Relaxed structures: P63/mmc Al5C3N(0001) on R-3m GeSb2Te4(0001)

7 cells of Al5C3N(0001) on 4 of GeSb2Te4(0001), with [41-50] along [1-210]; the film is strained by −3.1% and −3.1% in the plane and +1.4% along its normal. The learned potential PET-MAD placed the film on the substrate, for up to three pairs of terminations. DFT then relaxed up to 6 Å on each side of the interface, with the rest of the substrate held and the rest of the film rigid, and the same atoms of each slab alone.

The interface (70 Al, 42 C, 8 Ge, 14 N, 16 Sb and 32 Te atoms), relaxed in r2SCAN+rVV10:
182
Lattice="8.5197 0 0 -4.2598 7.3783 0 0 0 60.48" pbc="T T F"
Te 0.002 2.46 6.932
Te 4.262 2.46 6.932
Te -2.128 6.149 6.932
Te 2.132 6.149 6.932
Sb 2.136 1.232 8.631
Sb 6.395 1.232 8.631
Sb 0.006 4.921 8.631
Sb 4.265 4.921 8.631
Te 0.001 0.002 10.641
Te 4.261 0.002 10.641
Te -2.129 3.692 10.641
Te 2.131 3.692 10.641
Ge 0 2.459 12.298
Ge 4.26 2.459 12.298
Ge -2.13 6.149 12.298
Ge 2.13 6.149 12.298
Te 2.13 1.23 13.987
Te 6.39 1.23 13.987
Te 0 4.919 13.987
Te 4.26 4.919 13.987
Sb 0 0 15.995
Sb 4.26 0 15.995
Sb -2.13 3.689 15.995
Sb 2.13 3.689 15.995
Te 0 2.459 17.695
Te 4.26 2.459 17.695
Te -2.13 6.149 17.695
Te 2.13 6.149 17.695
Te 2.13 1.23 20.651
Te 6.39 1.23 20.651
Te 0 4.919 20.651
Te 4.26 4.919 20.651
Sb 0 0 22.351
Sb 4.26 0 22.351
Sb -2.13 3.689 22.351
Sb 2.13 3.689 22.351
Te 0 2.459 24.359
Te 4.26 2.459 24.359
Te -2.13 6.149 24.359
Te 2.13 6.149 24.359
Ge 2.13 1.23 26.048
Ge 6.39 1.23 26.048
Ge 0 4.919 26.048
Ge 4.26 4.919 26.048
Te 8.513 0.001 27.722
Te -2.114 3.68 27.711
Te 2.169 3.698 27.723
Te 0.015 7.345 27.726
Sb -0.026 2.453 29.684
Sb 4.244 2.485 29.694
Sb -2.124 6.152 29.705
Sb 2.113 6.16 29.687
Te 2.155 1.22 31.414
Te 6.45 1.253 31.411
Te -0.024 4.922 31.412
Te 4.279 4.862 31.414
Al 3.93 0.939 34.532
Al 6.97 1.988 34.494
Al 1.501 3.046 34.537
Al 4.542 4.111 34.487
Al -0.927 5.152 34.495
Al -3.368 7.266 34.535
Al 2.108 6.21 34.561
C 5.75 0.585 34.842
C 0.275 1.643 34.821
C 3.328 2.7 34.819
C -2.154 3.749 34.802
C 0.894 4.8 34.844
C 3.933 5.864 34.841
C -1.544 6.904 34.821
Al -2.155 3.749 36.739
Al 5.755 0.59 36.767
Al 0.274 1.641 36.753
Al 3.326 2.7 36.752
Al 0.886 4.801 36.769
Al 3.934 5.856 36.766
Al -1.544 6.906 36.754
C 3.929 0.939 37.765
C 6.972 1.994 37.763
C 1.496 3.044 37.765
C 4.541 4.099 37.763
C -0.94 5.152 37.764
C 2.105 6.208 37.773
C -3.37 7.263 37.765
Al 7.583 0.235 38.768
Al 2.105 1.29 38.765
Al 5.147 2.347 38.766
Al -0.334 3.395 38.766
Al 2.713 4.45 38.768
Al -2.76 5.503 38.766
Al 0.278 6.561 38.768
C 7.581 0.235 40.683
C 2.104 1.289 40.683
C 5.147 2.343 40.683
C -0.33 3.397 40.683
C 2.713 4.451 40.683
C -2.764 5.505 40.683
C 0.279 6.559 40.683
Al 3.93 0.938 40.996
Al 6.973 1.992 40.996
Al 1.496 3.046 40.996
Al 4.538 4.1 40.996
Al -0.939 5.154 40.996
Al 2.104 6.208 40.996
Al -3.373 7.262 40.996
Al 7.583 0.236 43.024
N 3.932 0.939 43.026
Al 2.106 1.29 43.024
N 6.975 1.993 43.026
Al 5.149 2.344 43.024
N 1.498 3.047 43.026
Al -0.328 3.398 43.024
N 4.541 4.101 43.026
Al 2.715 4.452 43.024
N -0.936 5.155 43.026
Al -2.762 5.506 43.024
N 2.106 6.209 43.026
Al 0.28 6.56 43.024
N -3.37 7.263 43.026
Al 3.933 0.938 45.056
Al 6.975 1.992 45.056
Al 1.498 3.046 45.056
Al 4.541 4.1 45.056
Al -0.936 5.154 45.056
Al 2.107 6.208 45.056
Al -3.37 7.262 45.056
C 7.584 0.235 45.371
C 2.107 1.289 45.371
C 5.15 2.343 45.371
C -0.327 3.397 45.371
C 2.716 4.451 45.371
C -2.761 5.505 45.371
C 0.282 6.559 45.371
Al 7.586 0.238 47.286
Al 2.109 1.291 47.286
Al 5.152 2.345 47.286
Al -0.325 3.4 47.286
Al 2.717 4.454 47.286
Al -2.759 5.508 47.286
Al 0.283 6.562 47.286
C 3.935 0.94 48.289
C 6.977 1.994 48.289
C 1.5 3.048 48.289
C 4.543 4.102 48.289
C -0.934 5.156 48.289
C 2.109 6.21 48.289
C -3.368 7.264 48.289
Al 5.76 0.589 49.289
Al 0.283 1.643 49.289
Al 3.326 2.697 49.289
Al -2.151 3.751 49.289
Al 0.892 4.805 49.289
Al 3.934 5.859 49.289
Al -1.542 6.913 49.289
C 5.763 0.587 51.195
C 0.286 1.641 51.195
C 3.329 2.695 51.195
C -2.148 3.749 51.195
C 0.894 4.803 51.195
C 3.937 5.857 51.195
C -1.54 6.912 51.195
Al 3.937 0.938 51.536
Al 6.98 1.992 51.536
Al 1.503 3.046 51.536
Al 4.546 4.1 51.536
Al -0.931 5.154 51.536
Al 2.111 6.208 51.536
Al -3.365 7.262 51.536
Al 5.762 0.586 53.463
Al 0.285 1.64 53.463
Al 3.328 2.694 53.463
Al -2.149 3.748 53.463
Al 0.894 4.802 53.463
Al 3.937 5.856 53.463
Al -1.54 6.91 53.463
N 3.937 0.938 53.601
N 6.979 1.992 53.601
N 1.502 3.046 53.601
N 4.545 4.1 53.601
N -0.932 5.154 53.601
N 2.111 6.208 53.601
N -3.366 7.262 53.601

The strained slab of P63/mmc Al5C3N(0001) alone (70 Al, 42 C and 14 N atoms), relaxed in r2SCAN+rVV10:
126
Lattice="8.5197 0 0 -4.2598 7.3783 0 0 0 33.6" pbc="T T F"
Al 3.931 0.941 7.284
Al 6.974 1.995 7.284
Al 1.497 3.049 7.284
Al 4.54 4.103 7.284
Al -0.937 5.157 7.284
Al 2.106 6.211 7.284
Al -3.371 7.266 7.284
C 5.757 0.59 7.556
C 0.28 1.644 7.556
C 3.323 2.698 7.556
C -2.154 3.752 7.556
C 0.888 4.806 7.556
C 3.931 5.86 7.556
C -1.546 6.914 7.556
Al 5.757 0.59 9.489
Al 0.28 1.644 9.489
Al 3.323 2.698 9.489
Al -2.154 3.752 9.489
Al 0.889 4.806 9.489
Al 3.932 5.86 9.489
Al -1.545 6.914 9.489
C 3.932 0.941 10.496
C 6.974 1.995 10.496
C 1.497 3.049 10.496
C 4.54 4.103 10.496
C -0.937 5.157 10.496
C 2.106 6.211 10.496
C -3.371 7.266 10.496
Al 7.583 0.239 11.5
Al 2.106 1.293 11.5
Al 5.149 2.347 11.5
Al -0.328 3.401 11.5
Al 2.714 4.455 11.5
Al -2.763 5.509 11.5
Al 0.28 6.563 11.5
C 7.583 0.239 13.416
C 2.106 1.293 13.416
C 5.149 2.347 13.416
C -0.328 3.401 13.416
C 2.715 4.455 13.416
C -2.762 5.509 13.416
C 0.28 6.563 13.416
Al 3.931 0.942 13.729
Al 6.974 1.996 13.729
Al 1.497 3.05 13.729
Al 4.54 4.104 13.729
Al -0.937 5.158 13.729
Al 2.106 6.212 13.729
Al -3.371 7.266 13.729
Al 7.585 0.24 15.757
N 3.933 0.943 15.759
Al 2.107 1.294 15.757
N 6.976 1.997 15.759
Al 5.15 2.348 15.757
N 1.499 3.051 15.759
Al -0.327 3.402 15.757
N 4.542 4.105 15.759
Al 2.716 4.456 15.757
N -0.935 5.159 15.759
Al -2.761 5.51 15.757
N 2.108 6.213 15.759
Al 0.282 6.564 15.757
N -3.369 7.267 15.759
Al 3.934 0.942 17.789
Al 6.977 1.996 17.789
Al 1.5 3.05 17.789
Al 4.543 4.104 17.789
Al -0.934 5.158 17.789
Al 2.109 6.212 17.789
Al -3.368 7.266 17.789
C 7.586 0.239 18.104
C 2.109 1.293 18.104
C 5.152 2.348 18.104
C -0.325 3.401 18.104
C 2.717 4.455 18.104
C -2.76 5.51 18.104
C 0.283 6.564 18.104
Al 7.587 0.242 20.019
Al 2.111 1.296 20.019
Al 5.153 2.35 20.019
Al -0.324 3.404 20.019
Al 2.719 4.458 20.019
Al -2.758 5.512 20.019
Al 0.285 6.566 20.019
C 3.936 0.944 21.022
C 6.979 1.998 21.022
C 1.502 3.052 21.022
C 4.545 4.106 21.022
C -0.932 5.16 21.022
C 2.11 6.214 21.022
C -3.366 7.269 21.022
Al 5.762 0.593 22.022
Al 0.285 1.647 22.022
Al 3.328 2.701 22.022
Al -2.149 3.755 22.022
Al 0.893 4.809 22.022
Al 3.936 5.863 22.022
Al -1.541 6.917 22.022
C 5.764 0.592 23.928
C 0.287 1.646 23.928
C 3.33 2.7 23.928
C -2.147 3.754 23.928
C 0.896 4.808 23.928
C 3.939 5.862 23.928
C -1.538 6.916 23.928
Al 3.938 0.942 24.269
Al 6.981 1.997 24.269
Al 1.504 3.05 24.269
Al 4.547 4.104 24.269
Al -0.93 5.159 24.269
Al 2.113 6.213 24.269
Al -3.364 7.267 24.269
Al 5.764 0.59 26.196
Al 0.287 1.644 26.196
Al 3.329 2.698 26.196
Al -2.147 3.752 26.196
Al 0.895 4.806 26.196
Al 3.938 5.861 26.196
Al -1.539 6.915 26.196
N 3.938 0.942 26.334
N 6.981 1.996 26.334
N 1.504 3.05 26.334
N 4.547 4.104 26.334
N -0.93 5.158 26.334
N 2.112 6.212 26.334
N -3.364 7.266 26.334

The interface (70 Al, 42 C, 8 Ge, 14 N, 16 Sb and 32 Te atoms), relaxed in r2SCAN+rVV10:
182
Lattice="8.5197 0 0 -4.2598 7.3783 0 0 0 60.48" pbc="T T F"
Te 0.002 2.46 6.771
Te 4.262 2.46 6.771
Te -2.128 6.149 6.771
Te 2.132 6.149 6.771
Sb 2.136 1.232 8.47
Sb 6.395 1.232 8.47
Sb 0.006 4.921 8.47
Sb 4.265 4.921 8.47
Te 0.001 0.002 10.48
Te 4.261 0.002 10.48
Te -2.129 3.692 10.48
Te 2.131 3.692 10.48
Ge 0 2.459 12.137
Ge 4.26 2.459 12.137
Ge -2.13 6.149 12.137
Ge 2.13 6.149 12.137
Te 2.13 1.23 13.825
Te 6.39 1.23 13.825
Te 0 4.919 13.825
Te 4.26 4.919 13.825
Sb 0 0 15.834
Sb 4.26 0 15.834
Sb -2.13 3.689 15.834
Sb 2.13 3.689 15.834
Te 0 2.459 17.534
Te 4.26 2.459 17.534
Te -2.13 6.149 17.534
Te 2.13 6.149 17.534
Te 2.13 1.23 20.489
Te 6.39 1.23 20.489
Te 0 4.919 20.489
Te 4.26 4.919 20.489
Sb 0 0 22.189
Sb 4.26 0 22.189
Sb -2.13 3.689 22.189
Sb 2.13 3.689 22.189
Te 0 2.459 24.198
Te 4.26 2.459 24.198
Te -2.13 6.149 24.198
Te 2.13 6.149 24.198
Ge 2.13 1.23 25.887
Ge 6.39 1.23 25.887
Ge 0 4.919 25.887
Ge 4.26 4.919 25.887
Te -2.104 3.679 27.563
Te 2.145 3.693 27.562
Te -4.245 7.372 27.569
Te 0.006 7.361 27.563
Sb -0.031 2.481 29.556
Sb 4.244 2.469 29.552
Sb 2.11 6.147 29.562
Sb -2.136 6.168 29.567
Te 2.171 1.221 31.262
Te 6.406 1.243 31.258
Te 0.014 4.913 31.275
Te 4.26 4.886 31.262
N 4.184 2.625 34.642
N -1.296 3.679 34.649
N 1.752 4.733 34.649
N -0.684 6.841 34.647
N 6.619 0.512 34.666
N 1.136 1.574 34.659
N 4.796 5.793 34.66
Al -0.077 0.168 34.797
Al 2.964 1.22 34.757
Al 6.01 2.272 34.771
Al 0.531 3.33 34.781
Al 3.578 4.384 34.761
Al -1.901 5.437 34.782
Al 1.141 6.488 34.785
Al 6.616 0.518 36.716
Al 1.143 1.574 36.713
Al 4.182 2.626 36.705
Al -1.296 3.678 36.712
Al 1.754 4.732 36.711
Al 4.792 5.786 36.714
Al -0.686 6.846 36.71
C -0.076 0.167 37.049
C 2.967 1.222 37.048
C 6.007 2.274 37.047
C 0.531 3.331 37.045
C 3.577 4.381 37.048
C -1.9 5.437 37.045
C 1.139 6.488 37.046
Al -0.076 0.167 38.961
Al 2.967 1.222 38.96
Al 6.007 2.276 38.96
Al 0.532 3.33 38.959
Al 3.576 4.382 38.96
Al -1.901 5.438 38.959
Al 1.14 6.49 38.96
C 6.618 0.518 39.965
C 1.141 1.572 39.965
C 4.184 2.626 39.965
C -1.293 3.68 39.965
C 1.749 4.734 39.965
C 4.792 5.788 39.965
C -0.685 6.842 39.965
Al 4.792 0.87 40.966
Al -0.685 1.923 40.966
Al 2.358 2.978 40.966
Al 5.401 4.032 40.966
Al -0.076 5.086 40.966
Al 2.966 6.14 40.966
Al -2.511 7.194 40.966
C 4.79 0.872 42.881
C -0.687 1.926 42.881
C 2.356 2.98 42.881
C 5.399 4.034 42.881
C -0.078 5.088 42.881
C 2.964 6.142 42.881
C -2.512 7.196 42.881
Al 6.616 0.52 43.195
Al 1.139 1.574 43.195
Al 4.182 2.628 43.195
Al -1.295 3.682 43.195
Al 1.748 4.736 43.195
Al 4.79 5.79 43.195
Al -0.686 6.844 43.195
N 6.614 0.52 45.226
Al 4.788 0.871 45.223
N 1.137 1.574 45.226
Al -0.689 1.925 45.223
N 4.18 2.628 45.226
Al 2.354 2.979 45.223
N -1.297 3.682 45.226
Al 5.397 4.033 45.223
N 1.745 4.736 45.226
Al -0.08 5.087 45.223
N 4.788 5.79 45.226
Al 2.962 6.141 45.223
N -0.689 6.844 45.226
Al -2.514 7.195 45.223
Al 6.614 0.521 47.257
Al 1.137 1.575 47.257
Al 4.18 2.629 47.257
Al -1.297 3.683 47.257
Al 1.745 4.737 47.257
Al 4.788 5.791 47.257
Al -0.689 6.845 47.257
C 4.787 0.872 47.572
C -0.689 1.926 47.572
C 2.353 2.98 47.572
C 5.396 4.034 47.572
C -0.081 5.088 47.572
C 2.962 6.143 47.572
C -2.515 7.197 47.572
Al 4.787 0.869 49.483
Al -0.69 1.923 49.483
Al 2.353 2.977 49.483
Al 5.396 4.031 49.483
Al -0.081 5.085 49.483
Al 2.962 6.139 49.483
Al -2.515 7.193 49.483
C 6.614 0.518 50.473
C 1.137 1.572 50.473
C 4.18 2.626 50.473
C -1.297 3.68 50.473
C 1.745 4.734 50.473
C 4.788 5.788 50.473
C -0.689 6.842 50.473
Al -0.078 0.167 51.494
Al 2.965 1.221 51.494
Al 6.007 2.275 51.494
Al 0.53 3.329 51.494
Al 3.573 4.383 51.494
Al -1.904 5.438 51.494
Al 1.139 6.492 51.494
C -0.084 0.167 53.428
C 2.958 1.221 53.428
C 6.001 2.275 53.428
C 0.524 3.329 53.428
C 3.567 4.383 53.428
C -1.91 5.438 53.428
C 1.133 6.492 53.428
Al 6.61 0.519 53.721
Al 1.133 1.573 53.721
Al 4.176 2.627 53.721
Al -1.302 3.681 53.721
Al 1.741 4.735 53.721
Al 4.784 5.789 53.721
Al -0.693 6.843 53.721

The strained slab of P63/mmc Al5C3N(0001) alone (70 Al, 42 C and 14 N atoms), relaxed in r2SCAN+rVV10:
126
Lattice="8.5197 0 0 -4.2598 7.3783 0 0 0 33.6" pbc="T T F"
N 6.617 0.521 7.263
N 1.14 1.575 7.263
N 4.183 2.629 7.263
N -1.294 3.683 7.263
N 1.748 4.737 7.263
N 4.791 5.791 7.263
N -0.685 6.845 7.263
Al -0.077 0.17 7.398
Al 2.966 1.224 7.398
Al 6.009 2.278 7.398
Al 0.531 3.332 7.398
Al 3.574 4.386 7.398
Al -1.903 5.44 7.398
Al 1.14 6.494 7.398
Al 6.617 0.521 9.324
Al 1.14 1.575 9.324
Al 4.183 2.629 9.324
Al -1.294 3.683 9.324
Al 1.749 4.737 9.324
Al 4.791 5.791 9.324
Al -0.686 6.845 9.324
C -0.077 0.17 9.661
C 2.966 1.224 9.66
C 6.009 2.278 9.661
C 0.532 3.332 9.661
C 3.574 4.386 9.661
C -1.903 5.44 9.661
C 1.14 6.494 9.661
Al -0.076 0.171 11.573
Al 2.966 1.225 11.573
Al 6.009 2.279 11.573
Al 0.532 3.333 11.573
Al 3.575 4.387 11.573
Al -1.902 5.441 11.573
Al 1.141 6.495 11.573
C 6.618 0.523 12.577
C 1.141 1.577 12.577
C 4.184 2.631 12.577
C -1.293 3.685 12.577
C 1.749 4.739 12.577
C 4.792 5.793 12.577
C -0.685 6.847 12.577
Al 4.792 0.874 13.579
Al -0.685 1.928 13.579
Al 2.358 2.982 13.579
Al 5.401 4.036 13.579
Al -0.077 5.09 13.579
Al 2.966 6.144 13.579
Al -2.511 7.198 13.579
C 4.79 0.876 15.494
C -0.687 1.93 15.494
C 2.356 2.984 15.494
C 5.399 4.038 15.494
C -0.078 5.092 15.494
C 2.964 6.146 15.494
C -2.513 7.2 15.494
Al 6.616 0.524 15.807
Al 1.139 1.579 15.807
Al 4.182 2.633 15.807
Al -1.295 3.687 15.807
Al 1.748 4.741 15.807
Al 4.79 5.795 15.807
Al -0.687 6.849 15.807
N 6.614 0.525 17.838
Al 4.788 0.875 17.836
N 1.137 1.579 17.838
Al -0.689 1.929 17.836
N 4.18 2.633 17.838
Al 2.354 2.984 17.836
N -1.297 3.687 17.838
Al 5.397 4.038 17.836
N 1.746 4.741 17.838
Al -0.08 5.092 17.836
N 4.788 5.795 17.838
Al 2.962 6.146 17.836
N -0.689 6.849 17.838
Al -2.514 7.2 17.836
Al 6.614 0.525 19.869
Al 1.137 1.579 19.869
Al 4.18 2.633 19.869
Al -1.297 3.687 19.869
Al 1.746 4.741 19.869
Al 4.788 5.795 19.869
Al -0.689 6.849 19.869
C 4.787 0.877 20.184
C -0.689 1.931 20.184
C 2.353 2.985 20.184
C 5.396 4.039 20.184
C -0.081 5.093 20.184
C 2.962 6.147 20.184
C -2.515 7.201 20.184
Al 4.787 0.874 22.096
Al -0.69 1.927 22.096
Al 2.353 2.981 22.096
Al 5.396 4.036 22.096
Al -0.081 5.09 22.096
Al 2.962 6.144 22.096
Al -2.515 7.198 22.096
C 6.614 0.523 23.086
C 1.137 1.577 23.086
C 4.18 2.631 23.086
C -1.297 3.685 23.086
C 1.745 4.739 23.086
C 4.788 5.793 23.086
C -0.689 6.847 23.086
Al -0.078 0.172 24.107
Al 2.965 1.226 24.107
Al 6.007 2.28 24.107
Al 0.53 3.334 24.107
Al 3.573 4.388 24.107
Al -1.904 5.442 24.107
Al 1.139 6.496 24.107
C -0.084 0.172 26.04
C 2.958 1.226 26.04
C 6.001 2.28 26.04
C 0.524 3.334 26.04
C 3.567 4.388 26.04
C -1.91 5.442 26.04
C 1.133 6.496 26.04
Al 6.61 0.523 26.333
Al 1.133 1.577 26.333
Al 4.176 2.631 26.333
Al -1.302 3.685 26.333
Al 1.741 4.739 26.333
Al 4.784 5.793 26.333
Al -0.693 6.847 26.333
